Relaxed structures from a DFT study of Ta on W's site at the 1/2⟨111⟩ screw dislocation in W (Im-3m)

They can include metastable forms and reference structures, such as a clean host or a free molecule. Learned potentials proposed many of the starting structures, and made any amorphous part.

The defect in the dipole's cell (TaW692), relaxed in PBEsol with the first 510 atoms held:
693
Lattice="27.0911 -24.573 1.3645 27.0911 24.573 -1.3645 0 0 8.1959" pbc="T T T"
W 27.739 21.22 -1.048
W 14.846 12.286 -0.56
W 38.057 12.286 -0.622
W 18.725 10.058 -0.394
W 34.188 10.056 -0.444
W 18.725 14.513 -0.394
W 34.188 14.516 -0.444
W 18.73 5.598 -0.292
W 22.596 7.825 -0.271
W 30.321 7.82 -0.297
W 26.46 10.053 -0.285
W 22.595 12.285 -0.315
W 30.324 12.285 -0.341
W 26.46 14.517 -0.285
W 22.596 16.746 -0.27
W 30.321 16.75 -0.297
W 30.312 3.35 -0.165
W 26.457 5.587 -0.202
W 26.457 18.983 -0.201
W 30.312 21.222 -0.164
W 18.73 1.13 -0.056
W 9.648 3.382 -0.082
W 22.593 3.359 -0.137
W 26.447 1.117 -0.048
W 26.448 23.455 -0.047
W 9.663 7.834 0.073
W 18.719 -3.354 0.215
W 14.889 -1.138 0.218
W 13.558 5.616 0.33
W 13.552 10.061 0.293
W 4.501 -1.111 0.377
W 36.767 14.515 0.355
W 14.84 -5.6 0.491
W 8.349 1.134 0.536
W 17.436 7.83 0.506
W 32.897 7.823 0.546
W 17.432 12.285 0.46
W 32.9 12.285 0.502
W 32.897 16.749 0.546
W 38.052 -10.062 0.614
W 4.494 3.365 0.618
W 21.306 10.056 0.584
W 29.036 10.053 0.603
W 25.172 12.285 0.616
W 21.306 14.514 0.584
W 29.035 14.518 0.603
W 13.577 1.143 0.677
W 17.444 3.369 0.681
W 21.307 5.595 0.679
W 29.031 5.586 0.688
W 25.172 7.822 0.658
W 25.172 16.748 0.659
W 29.031 18.985 0.689
W 10.966 -7.831 0.756
W 10.956 -3.378 0.835
W 25.167 3.355 0.781
W 25.166 21.217 0.783
W 21.302 1.125 0.865
W 29.02 1.113 0.852
W 8.365 5.604 0.854
W 7.092 -5.594 1.009
W 29.011 -3.359 1.044
W 17.446 -1.116 1.026
W 25.157 -1.118 0.955
W 25.147 -18.984 1.107
W 25.147 -5.588 1.108
W 21.292 -3.351 1.072
W 12.257 3.415 1.137
W 12.257 7.837 1.137
W 32.874 -18.973 1.198
W 29.008 -16.746 1.177
W 25.144 -14.517 1.191
W 21.28 -12.286 1.248
W 29.009 -12.286 1.222
W 25.144 -10.054 1.192
W 21.283 -7.821 1.204
W 29.009 -7.825 1.177
W 32.874 -5.599 1.199
W 7.067 -1.116 1.246
W 32.879 -14.514 1.3
W 32.879 -10.059 1.301
W 17.422 -5.593 1.263
W 16.141 10.059 1.327
W 35.477 12.286 1.317
W 16.141 14.512 1.328
W 17.416 -10.056 1.35
W 13.556 -3.378 1.437
W 3.211 1.126 1.408
W 16.149 5.603 1.419
W 35.476 16.746 1.351
W 13.547 -12.287 1.528
W 36.758 -12.287 1.467
W 13.547 -7.831 1.515
W 20.017 7.828 1.501
W 23.884 10.054 1.53
W 31.611 10.053 1.461
W 20.015 12.285 1.454
W 27.748 12.285 1.518
W 23.884 14.516 1.531
W 31.611 14.518 1.461
W 10.935 1.141 1.594
W 7.069 3.37 1.591
W 23.882 5.591 1.617
W 31.605 5.588 1.551
W 27.747 7.82 1.56
W 27.747 16.75 1.561
W 23.882 18.98 1.618
W 31.605 18.983 1.552
W 40.643 -10.062 1.658
W 16.163 1.133 1.737
W 20.019 3.365 1.655
W 27.739 3.351 1.683
W 27.739 21.22 1.684
W 9.673 -5.6 1.781
W 23.876 1.121 1.778
W 27.728 -23.452 1.859
W 20.012 -1.111 1.896
W 27.729 -1.121 1.861
W 10.956 5.617 1.943
W 27.721 -18.98 2.021
W 27.722 -5.591 2.021
W 23.865 -3.352 1.955
W 31.585 -3.365 1.984
W 23.857 -16.751 2.078
W 31.587 -16.744 2.137
W 27.72 -14.516 2.108
W 23.856 -12.286 2.12
W 27.72 -10.055 2.108
W 23.857 -7.821 2.079
W 31.587 -7.828 2.138
W 19.999 -5.588 2.088
W 5.793 -3.355 2.058
W 16.145 -3.365 2.138
W 9.624 -1.138 2.056
W 38.057 12.286 2.11
W 31.589 -12.286 2.185
W 19.993 -10.054 2.177
W 1.929 -1.114 2.218
W 14.85 7.834 2.201
W 14.846 12.286 2.172
W 35.463 -14.513 2.311
W 16.127 -12.286 2.321
W 35.463 -10.06 2.311
W 16.128 -7.826 2.288
W 5.783 1.13 2.329
W 18.725 10.058 2.338
W 34.188 10.056 2.288
W 18.725 14.513 2.338
W 34.188 14.516 2.288
W 14.865 3.382 2.354
W 18.73 5.598 2.44
W 30.321 7.82 2.435
W 26.46 10.053 2.447
W 22.595 12.285 2.417
W 30.324 12.285 2.391
W 26.46 14.517 2.447
W 30.321 16.75 2.435
W 39.348 -12.287 2.501
W 12.256 -10.059 2.502
W 12.257 -5.603 2.502
W 12.258 -1.144 2.499
W 26.457 5.587 2.53
W 22.596 7.825 2.461
W 22.596 16.746 2.462
W 26.457 18.983 2.531
W 9.648 3.382 2.65
W 22.593 3.359 2.595
W 30.312 3.35 2.567
W 30.312 21.222 2.568
W 18.73 1.13 2.676
W 26.447 1.117 2.684
W 26.448 23.455 2.685
W 22.584 -1.114 2.787
W 30.302 -1.126 2.774
W 9.663 7.834 2.805
W 26.437 -21.217 2.856
W 8.368 -3.366 2.867
W 18.719 -3.354 2.947
W 26.438 -3.355 2.857
W 30.297 -18.976 2.959
W 26.432 -16.749 2.979
W 22.568 -14.518 3.035
W 26.432 -12.285 3.023
W 22.568 -10.053 3.035
W 26.432 -7.823 2.98
W 22.573 -5.587 2.95
W 30.297 -5.596 2.959
W 14.889 -1.138 2.95
W 13.552 10.061 3.025
W 34.168 -16.743 3.132
W 30.298 -14.515 3.054
W 18.704 -12.286 3.137
W 30.298 -10.057 3.055
W 18.707 -7.823 3.093
W 34.168 -7.831 3.133
W 4.501 -1.111 3.109
W 13.558 5.616 3.062
W 36.767 14.515 3.087
W 34.172 -12.286 3.178
W 14.84 -5.6 3.223
W 17.436 7.83 3.238
W 17.432 12.285 3.192
W 32.9 12.285 3.234
W 38.052 -14.512 3.345
W 14.837 -10.058 3.283
W 38.052 -10.062 3.346
W 8.349 1.134 3.268
W 32.897 7.823 3.278
W 21.306 10.056 3.316
W 29.036 10.053 3.335
W 25.172 12.285 3.348
W 21.306 14.514 3.316
W 29.035 14.518 3.335
W 32.897 16.749 3.278
W 13.577 1.143 3.409
W 4.494 3.365 3.35
W 17.444 3.369 3.413
W 21.307 5.595 3.411
W 29.031 5.586 3.42
W 25.172 7.822 3.39
W 25.172 16.748 3.391
W 29.031 18.985 3.421
W 10.966 -7.831 3.488
W 25.167 3.355 3.513
W 25.166 21.217 3.515
W 10.956 -3.378 3.567
W 21.302 1.125 3.597
W 29.02 1.113 3.584
W 8.365 5.604 3.586
W 7.092 -5.594 3.741
W 25.157 -1.118 3.687
W 29.011 -21.213 3.774
W 25.147 -18.984 3.839
W 25.147 -5.588 3.84
W 21.292 -3.351 3.804
W 29.011 -3.359 3.776
W 17.446 -1.116 3.758
W 32.874 -18.973 3.93
W 29.008 -16.746 3.909
W 25.144 -14.517 3.923
W 25.144 -10.054 3.924
W 21.283 -7.821 3.936
W 29.009 -7.825 3.909
W 32.874 -5.599 3.931
W 12.257 3.415 3.869
W 12.257 7.837 3.869
W 32.879 -14.514 4.032
W 21.28 -12.286 3.98
W 29.009 -12.286 3.954
W 32.879 -10.059 4.033
W 17.422 -5.593 3.995
W 7.067 -1.116 3.978
W 35.477 12.286 4.049
W 17.416 -10.056 4.082
W 3.211 1.126 4.14
W 16.141 10.059 4.059
W 16.141 14.512 4.06
W 35.476 16.746 4.083
W 36.758 -12.287 4.199
W 13.547 -7.831 4.247
W 13.556 -3.378 4.169
W 16.149 5.603 4.151
W 20.017 7.828 4.233
W 31.611 10.053 4.193
W 20.015 12.285 4.186
W 31.611 14.518 4.193
W 13.547 -12.287 4.26
W 10.935 1.141 4.326
W 7.069 3.37 4.323
W 23.882 5.591 4.349
W 31.605 5.588 4.283
W 27.747 7.82 4.292
W 23.884 10.054 4.262
W 27.748 12.285 4.25
W 23.884 14.516 4.263
W 27.747 16.75 4.293
W 31.605 18.983 4.283
W 40.643 -10.062 4.39
W 20.019 3.365 4.387
W 27.739 3.351 4.415
W 23.882 18.98 4.35
W 27.739 21.22 4.416
W 9.673 -5.6 4.513
W 16.163 1.133 4.469
W 23.876 1.121 4.51
W 27.728 -23.452 4.591
W 20.012 -1.111 4.628
W 27.729 -1.121 4.593
W 23.865 -3.352 4.687
W 31.585 -3.365 4.716
W 10.956 5.617 4.675
W 27.721 -18.98 4.753
W 23.857 -16.751 4.81
W 27.72 -14.516 4.84
W 27.72 -10.055 4.84
W 23.857 -7.821 4.811
W 19.999 -5.588 4.82
W 27.722 -5.591 4.753
W 5.793 -3.355 4.79
W 9.624 -1.138 4.788
W 38.057 12.286 4.842
W 31.587 -16.744 4.869
W 23.856 -12.286 4.852
W 31.589 -12.286 4.917
W 19.993 -10.054 4.909
W 31.587 -7.828 4.87
W 16.145 -3.365 4.87
W 14.85 7.834 4.933
W 14.846 12.286 4.904
W 35.463 -14.513 5.043
W 35.463 -10.06 5.043
W 16.128 -7.827 5.02
W 1.929 -1.114 4.95
W 34.188 10.056 5.02
W 34.188 14.516 5.02
W 16.127 -12.286 5.053
W 5.783 1.13 5.061
W 14.865 3.382 5.086
W 18.725 10.058 5.07
W 22.595 12.285 5.149
W 30.324 12.285 5.123
W 18.725 14.513 5.07
W 39.348 -12.287 5.233
W 12.256 -10.059 5.234
W 12.257 -5.603 5.234
W 12.258 -1.144 5.231
W 18.73 5.598 5.172
W 22.596 7.825 5.193
W 30.321 7.82 5.167
W 26.46 10.053 5.179
W 26.46 14.517 5.179
W 22.596 16.746 5.194
W 30.321 16.75 5.167
W 22.593 3.359 5.327
W 30.312 3.35 5.299
W 26.457 5.587 5.262
W 26.457 18.983 5.263
W 30.312 21.222 5.3
W 18.73 1.13 5.408
W 26.447 1.117 5.416
W 9.648 3.382 5.382
W 26.448 23.455 5.417
W 22.584 -1.114 5.519
W 30.302 -1.126 5.506
W 9.663 7.834 5.537
W 26.437 -21.217 5.588
W 8.368 -3.366 5.599
W 26.438 -3.355 5.589
W 30.297 -18.976 5.691
W 26.432 -16.749 5.711
W 26.432 -7.823 5.712
W 22.573 -5.587 5.682
W 30.297 -5.596 5.691
W 18.719 -3.354 5.679
W 14.889 -1.138 5.682
W 22.568 -14.518 5.767
W 30.298 -14.515 5.786
W 26.432 -12.285 5.755
W 22.568 -10.053 5.767
W 30.298 -10.057 5.786
W 18.707 -7.823 5.825
W 4.501 -1.111 5.841
W 13.558 5.616 5.794
W 13.552 10.061 5.757
W 36.767 14.515 5.819
W 34.168 -16.743 5.864
W 18.704 -12.286 5.869
W 34.172 -12.286 5.91
W 34.168 -7.831 5.865
W 17.432 12.285 5.924
W 14.837 -10.058 6.015
W 14.84 -5.6 5.955
W 8.349 1.134 6
W 17.436 7.83 5.97
W 32.897 7.823 6.01
W 21.306 10.056 6.048
W 32.9 12.285 5.966
W 21.306 14.514 6.048
W 32.897 16.749 6.01
W 38.052 -14.512 6.077
W 38.052 -10.062 6.078
W 13.577 1.143 6.141
W 4.494 3.365 6.082
W 17.444 3.369 6.145
W 21.307 5.595 6.143
W 25.172 7.822 6.122
W 29.036 10.053 6.067
W 25.172 12.285 6.08
W 29.035 14.518 6.067
W 25.172 16.748 6.123
W 10.966 -7.831 6.22
W 25.167 3.355 6.245
W 29.031 5.586 6.152
W 29.031 18.985 6.153
W 25.166 21.217 6.247
W 10.956 -3.378 6.299
W 21.302 1.125 6.329
W 29.02 1.113 6.316
W 8.365 5.604 6.318
W 25.157 -1.118 6.419
W 29.011 -21.213 6.506
W 7.092 -5.594 6.473
W 21.292 -3.351 6.536
W 29.011 -3.359 6.508
W 17.446 -1.116 6.49
W 25.147 -18.984 6.571
W 29.008 -16.746 6.641
W 29.009 -7.825 6.641
W 25.147 -5.588 6.572
W 12.257 3.415 6.601
W 12.257 7.837 6.601
W 32.874 -18.973 6.662
W 25.144 -14.517 6.655
W 21.28 -12.286 6.712
W 29.009 -12.286 6.686
W 25.144 -10.054 6.655
W 21.283 -7.821 6.668
W 17.422 -5.593 6.727
W 32.874 -5.599 6.663
W 7.067 -1.116 6.71
W 32.879 -14.514 6.764
W 17.416 -10.056 6.814
W 32.879 -10.059 6.765
W 16.141 10.059 6.791
W 35.477 12.286 6.781
W 16.141 14.512 6.792
W 35.476 16.746 6.815
W 36.758 -12.287 6.931
W 13.556 -3.378 6.901
W 3.211 1.126 6.872
W 16.149 5.603 6.883
W 31.611 10.053 6.925
W 20.015 12.285 6.918
W 31.611 14.518 6.926
W 13.547 -12.287 6.992
W 13.547 -7.831 6.979
W 31.605 5.588 7.015
W 20.017 7.828 6.965
W 27.747 7.82 7.024
W 23.884 10.054 6.994
W 27.748 12.285 6.982
W 23.884 14.516 6.995
W 27.747 16.75 7.025
W 31.605 18.983 7.016
W 40.643 -10.062 7.122
W 10.935 1.141 7.058
W 7.069 3.37 7.055
W 20.019 3.365 7.119
W 27.739 3.351 7.147
W 23.882 5.591 7.081
W 23.882 18.98 7.082
W 9.673 -5.6 7.245
W 16.163 1.133 7.201
W 23.876 1.121 7.242
W 27.728 -23.452 7.323
W 27.729 -1.121 7.325
W 23.865 -3.352 7.419
W 31.585 -3.365 7.448
W 20.012 -1.111 7.36
W 10.956 5.617 7.407
W 27.721 -18.98 7.485
W 23.857 -16.751 7.542
W 23.857 -7.821 7.543
W 27.722 -5.591 7.485
W 5.793 -3.355 7.522
W 9.624 -1.138 7.52
W 31.587 -16.744 7.601
W 27.72 -14.516 7.572
W 23.856 -12.286 7.584
W 31.589 -12.286 7.649
W 19.993 -10.054 7.641
W 27.72 -10.055 7.572
W 31.587 -7.828 7.602
W 19.999 -5.588 7.552
W 16.145 -3.365 7.602
W 1.929 -1.114 7.682
W 14.85 7.834 7.665
W 35.463 -14.513 7.775
W 16.127 -12.286 7.785
W 35.463 -10.06 7.775
W 16.128 -7.827 7.752
W 5.783 1.13 7.793
W 14.865 3.382 7.819
W 39.348 -12.287 7.966
W 12.256 -10.059 7.966
W 12.257 -5.603 7.966
W 12.258 -1.144 7.963
W 30.302 -1.126 8.238
W 26.437 -21.217 8.32
W 8.368 -3.366 8.331
W 26.438 -3.355 8.321
W 22.584 -1.114 8.251
W 30.297 -18.976 8.423
W 26.432 -16.749 8.443
W 26.432 -7.823 8.444
W 22.573 -5.587 8.414
W 30.297 -5.596 8.423
W 22.568 -14.518 8.499
W 30.298 -14.515 8.518
W 26.432 -12.285 8.487
W 22.568 -10.053 8.499
W 30.298 -10.057 8.519
W 34.168 -16.743 8.596
W 18.704 -12.286 8.601
W 34.172 -12.286 8.642
W 18.707 -7.823 8.557
W 34.168 -7.831 8.597
W 14.837 -10.058 8.748
W 38.052 -14.512 8.809
W 29.011 -21.213 9.238
W 44.513 5.597 -0.099
W 40.64 3.39 0.08
W 34.16 -3.37 0.227
W 38.016 -1.14 0.225
W 40.637 7.833 0.151
W 47.112 -3.368 0.289
W 43.256 -1.14 0.368
W 50.967 -1.122 0.411
W 36.764 5.601 0.416
W 36.766 10.059 0.356
W 47.103 1.11 0.528
W 38.045 -5.62 0.578
W 36.715 1.139 0.69
W 32.884 3.354 0.692
W 47.091 5.59 0.724
W 21.308 18.975 0.68
W 41.942 -7.836 0.835
W 43.235 3.369 0.776
W 43.219 7.829 0.924
W 41.959 -3.387 0.991
W 32.873 -1.131 0.963
W 45.823 -5.603 1.074
W 39.357 1.144 1.126
W 39.347 5.606 1.137
W 39.348 10.06 1.137
W 21.283 -16.751 1.204
W 49.685 -3.361 1.229
W 36.739 -3.383 1.284
W 45.824 -1.135 1.309
W 17.416 -14.515 1.351
W 36.754 -7.835 1.438
W 49.677 1.113 1.421
W 35.476 7.827 1.351
W 35.458 3.366 1.501
W 20.018 16.742 1.502
W 41.983 1.145 1.609
W 45.812 3.357 1.583
W 40.648 -5.619 1.696
W 31.592 1.111 1.743
W 44.528 -7.833 1.871
W 35.44 -1.133 1.902
W 41.931 5.606 1.862
W 41.929 10.059 1.919
W 23.865 -21.221 1.954
W 44.538 -3.375 2.048
W 40.668 -1.145 2.04
W 38.056 7.833 2.123
W 19.993 -14.518 2.178
W 35.455 -5.604 2.22
W 48.395 -1.128 2.229
W 38.046 3.378 2.201
W 52.248 1.117 2.321
W 44.543 1.116 2.393
W 48.383 3.35 2.437
W 34.182 5.593 2.377
W 39.348 -7.84 2.503
W 39.348 -3.417 2.503
W 34.157 1.116 2.612
W 44.513 5.596 2.632
W 43.241 -5.606 2.786
W 40.643 3.385 2.808
W 40.637 7.833 2.883
W 22.573 -18.986 2.95
W 34.161 -3.37 2.958
W 47.112 -3.368 3.021
W 38.027 -1.141 2.957
W 18.708 -16.748 3.094
W 43.258 -1.142 3.097
W 50.968 -1.122 3.144
W 36.763 5.601 3.147
W 36.766 10.059 3.088
W 38.046 -5.618 3.31
W 47.106 1.11 3.26
W 36.715 1.138 3.423
W 32.884 3.354 3.424
W 21.308 18.975 3.412
W 43.239 3.371 3.506
W 47.09 5.59 3.456
W 41.942 -7.836 3.567
W 41.956 -3.386 3.719
W 32.874 -1.131 3.695
W 43.219 7.828 3.657
W 45.823 -5.603 3.806
W 21.284 -16.75 3.936
W 39.348 1.144 3.865
W 39.345 5.608 3.869
W 39.348 10.06 3.87
W 36.739 -3.384 4.016
W 49.685 -3.361 3.961
W 45.826 -1.134 4.038
W 17.416 -14.515 4.083
W 35.476 7.827 4.083
W 36.754 -7.835 4.17
W 49.676 1.114 4.152
W 35.458 3.365 4.234
W 20.018 16.742 4.234
W 41.986 1.137 4.296
W 45.813 3.354 4.312
W 40.649 -5.619 4.429
W 31.592 1.111 4.475
W 44.528 -7.832 4.603
W 35.44 -1.133 4.633
W 41.929 5.605 4.591
W 23.866 -21.22 4.687
W 41.929 10.059 4.651
W 44.537 -3.372 4.779
W 40.673 -1.138 4.778
W 19.993 -14.518 4.91
W 38.046 3.383 4.93
W 38.056 7.833 4.855
W 35.455 -5.604 4.952
W 48.395 -1.128 4.962
W 44.54 1.113 5.123
W 52.248 1.117 5.053
W 34.182 5.593 5.108
W 39.348 -7.839 5.234
W 39.349 -3.419 5.236
W 48.384 3.351 5.17
W 34.155 1.116 5.344
W 44.512 5.594 5.365
W 43.241 -5.606 5.517
W 40.644 3.382 5.538
W 40.637 7.833 5.615
W 22.573 -18.986 5.682
W 34.16 -3.37 5.69
W 38.023 -1.152 5.688
W 18.708 -16.747 5.826
W 47.111 -3.367 5.753
W 43.261 -1.146 5.827
W 36.767 10.058 5.82
W 50.967 -1.122 5.876
W 36.763 5.601 5.879
W 38.046 -5.618 6.041
W 47.106 1.11 5.992
W 21.308 18.975 6.144
W 36.709 1.136 6.155
W 32.884 3.354 6.156
W 43.243 3.375 6.232
W 47.09 5.59 6.188
W 41.942 -7.836 6.299
W 32.874 -1.131 6.427
W 43.219 7.828 6.388
W 45.822 -5.601 6.537
W 41.958 -3.389 6.453
W 39.315 1.143 6.596
W 39.345 5.609 6.599
W 39.347 10.06 6.602
W 21.283 -16.751 6.668
W 36.737 -3.385 6.748
W 49.685 -3.361 6.693
W 17.416 -14.516 6.815
W 45.824 -1.134 6.772
W 35.476 7.827 6.815
W 36.754 -7.835 6.902
W 49.675 1.114 6.885
Ta 41.967 1.13 7.05
W 35.458 3.366 6.965
W 45.814 3.356 7.046
W 20.018 16.743 6.966
W 40.649 -5.619 7.161
W 31.591 1.11 7.207
W 44.528 -7.832 7.335
W 41.93 5.604 7.324
W 23.866 -21.221 7.419
W 35.437 -1.134 7.365
W 41.928 10.059 7.383
W 44.539 -3.375 7.513
W 40.652 -1.172 7.504
W 19.993 -14.517 7.642
W 38.057 7.832 7.588
W 35.455 -5.604 7.684
W 48.394 -1.128 7.694
W 38.044 3.382 7.664
W 52.248 1.117 7.785
W 34.182 5.593 7.841
W 44.548 1.117 7.862
W 48.383 3.351 7.902
W 39.347 -7.84 7.966
W 39.344 -3.421 7.967
W 34.157 1.116 8.077
W 43.241 -5.607 8.25
W 22.573 -18.986 8.414
W 18.707 -16.749 8.558
